Crystal record: SrZn5P4 (P-3m1)

SrZn5P4 was derived from SrMg5P4 (P-3m1; itself a constructed crystal) by replacing Mg by Zn.

The geometry is from r2SCAN (VASP, 450 eV cutoff) under symmetry constraints. Values from PBEsol (GPAW), the machine-learned potential MACE-MPA-0 and SOGGA (VASP) follow a separate relaxation.

Computing times, on virtual CPUs of a shared Intel Xeon server
Method | k-points | One run
r2SCAN (VASP) | 9×9×3 | not given
r2SCAN (GPAW) | 9×9×3 | 2.4 min on 8 CPUs
PBEsol (GPAW) | 9×9×3 | 3.5 min on 2 CPUs
SOGGA (VASP) | 9×9×3 | not given
TPSS (VASP) | 9×9×3 | not given
HSE06 (VASP) | 10×10×4 | not given
MACE-MPA-0 | n/a | under 1 s on 1 CPU
One run is the wall time to compute the 10-atom cell from scratch, at fixed geometry with those k-points, plus any analysis of its bands, orbitals and charges, which differs between methods. HSE06 (VASP) takes its exact exchange from every second k-point along each axis.

A machine-learned potential finds that this structure, once disturbed, distorts and gains at least 58 meV per atom. The formation energy's elemental references include orthorhombic P. SOGGA is a GGA for solids, which keeps the gradient expansion to second order. The density of states is a broadened average over interpolated bands, and can be 20% or more from the value at the Fermi level itself.

The crystal is trigonal (P-3m1). Its primitive cell in extended XYZ format, in Å:
10
Lattice="3.9792 0 0 -1.9896 3.4461 0 0 0 13.4989" pbc="T T T"
Zn 0 0 6.749
Zn 0 2.297 2.719
Zn 1.99 1.149 10.78
Zn 0 2.297 9.017
Zn 1.99 1.149 4.482
P 0 2.297 5.259
P 1.99 1.149 8.24
P 0 2.297 11.514
P 1.99 1.149 1.985
Sr 0 0 0

Property | r2SCAN | PBEsol | MACE-MPA-0 | SOGGA
Formation energy (eV/atom) | −0.463 | −0.374 | −0.366 | −0.343
Volume per atom (Å³) | 18.51 | 18.05 | 19.12 | 17.78
Density of states at E_F (states/eV per atom) | 0.06 | 0.12 | n/a | 0.12

It has no band gap in r2SCAN, and the states at the Fermi level are mainly P p and Zn s.

At 0 K, MACE-MPA-0 finds it unstable, with imaginary vibration at the zone centre (down to 77i cm⁻¹).